Relaxed structures from a DFT study of the aqueous cleavage of the Ga-P bond of Ga(OH)2(H2O)-PH2 (a cluster model of GaP) by acid hydrolysis with H3O⁺; 6 further explicit waters, hydrolysis

They can include metastable forms and fragments. Learned potentials proposed many of the starting structures.

The reactants' complex (1 Ga, 21 H, 10 O and 1 P atoms, charge +1, singlet), relaxed in B3LYP-D4 in a continuum of water:
33
pbc="F F F"
O 1.869 -1.936 1.387
Ga 0.24 -1.108 1.685
O 0.63 0.79 1.463
O -0.655 -1.606 0.035
P -1.092 -1.357 3.572
O 3.019 -1.1 -0.849
O 0.155 1.369 -2.389
O -2.164 1.875 -1.142
O 2.236 1.455 -0.516
O -1.438 2.371 1.428
O -3.014 -0.556 -0.274
O 0.706 -1.37 -2.204
H 2.43 -1.944 2.176
H -0.173 1.41 1.461
H -0.151 -1.53 -0.834
H -1.58 -1.209 -0.092
H -2.174 -0.653 2.971
H -1.568 -2.638 3.179
H 2.689 -1.467 0.023
H 3.889 -1.494 -1.015
H 1.248 1.067 0.719
H 0.888 1.588 -1.773
H 0.243 0.396 -2.487
H -2.695 2.482 -1.679
H -1.315 1.716 -1.645
H 2.924 2.11 -0.325
H 2.7 0.596 -0.692
H -1.782 2.264 0.505
H -2.135 2.017 2.003
H -3.407 -0.429 0.604
H -2.81 0.356 -0.603
H 0.648 -2.107 -2.831
H 1.637 -1.359 -1.862

The products' complex (1 Ga, 21 H, 10 O and 1 P atoms, charge +1, singlet), relaxed in B3LYP-D4 in a continuum of water:
33
pbc="F F F"
O 1.846 0.269 -0.28
Ga 0.235 -0.169 0.661
O -0.264 1.196 1.774
O -1.115 -0.168 -0.702
P -1.689 -1.543 3.938
O 2.026 -0.943 -2.57
O -0.238 3.444 0.334
O 0.053 -3.824 -0.525
O 0.479 -1.869 1.284
O 2.202 2.81 -0.659
O -0.478 -2.032 -2.421
O -1.458 2.176 -1.736
H 2.01 1.265 -0.419
H 0.241 1.205 2.601
H -1.281 0.736 -1.144
H -1.069 -2.341 -3.124
H -2.9 -0.938 3.513
H -1.296 -0.473 4.782
H 2.12 -0.317 -3.305
H 1.13 -1.344 -2.677
H -2.279 -2.32 4.969
H -0.284 2.692 0.988
H -0.534 4.242 0.795
H 0.89 -4.295 -0.655
H 0.241 -3.142 0.176
H -0.072 -2.021 2.076
H -0.954 -0.856 -1.423
H 1.373 3.2 -0.285
H 2.925 3.171 -0.123
H -0.316 -2.806 -1.808
H -2.392 2.418 -1.826
H -1.098 2.762 -1.023
H 1.945 -0.185 -1.186

An intermediate (1 Ga, 21 H, 10 O and 1 P atoms, charge +1, singlet), relaxed in B3LYP-D4 in a continuum of water:
33
pbc="F F F"
O 1.813 0.651 0.026
Ga -0.095 1.222 0.282
O 0.094 1.134 2.127
O 0.146 2.677 -0.835
P -2.737 1.779 0.523
O 2.347 0.169 -2.52
O 0.459 1.94 -3.414
O 1.042 -2.097 -1.489
O -0.778 -0.396 -0.581
O 0.087 -1.454 2.774
O 2.112 -1.841 1.013
O -2.013 -1.935 1.116
H 2.011 -0.229 0.447
H -0.598 1.611 2.607
H -0.547 3.348 -0.747
H 1.445 -1.835 1.746
H -3.481 1.912 -0.668
H -3.139 2.959 1.182
H 1.666 0.741 -2.955
H 1.933 -0.714 -2.443
H -3.547 0.845 1.204
H -0.364 1.53 -3.721
H 0.271 2.24 -2.485
H 0.71 -2.968 -1.757
H 1.497 -2.225 -0.623
H -1.322 -0.983 0.045
H -0.093 -1.009 -0.988
H 0.09 -0.461 2.65
H 0.148 -1.616 3.727
H 2.944 -2.158 1.395
H -2.824 -1.529 1.459
H -1.348 -1.85 1.845
H 2.072 0.54 -0.942
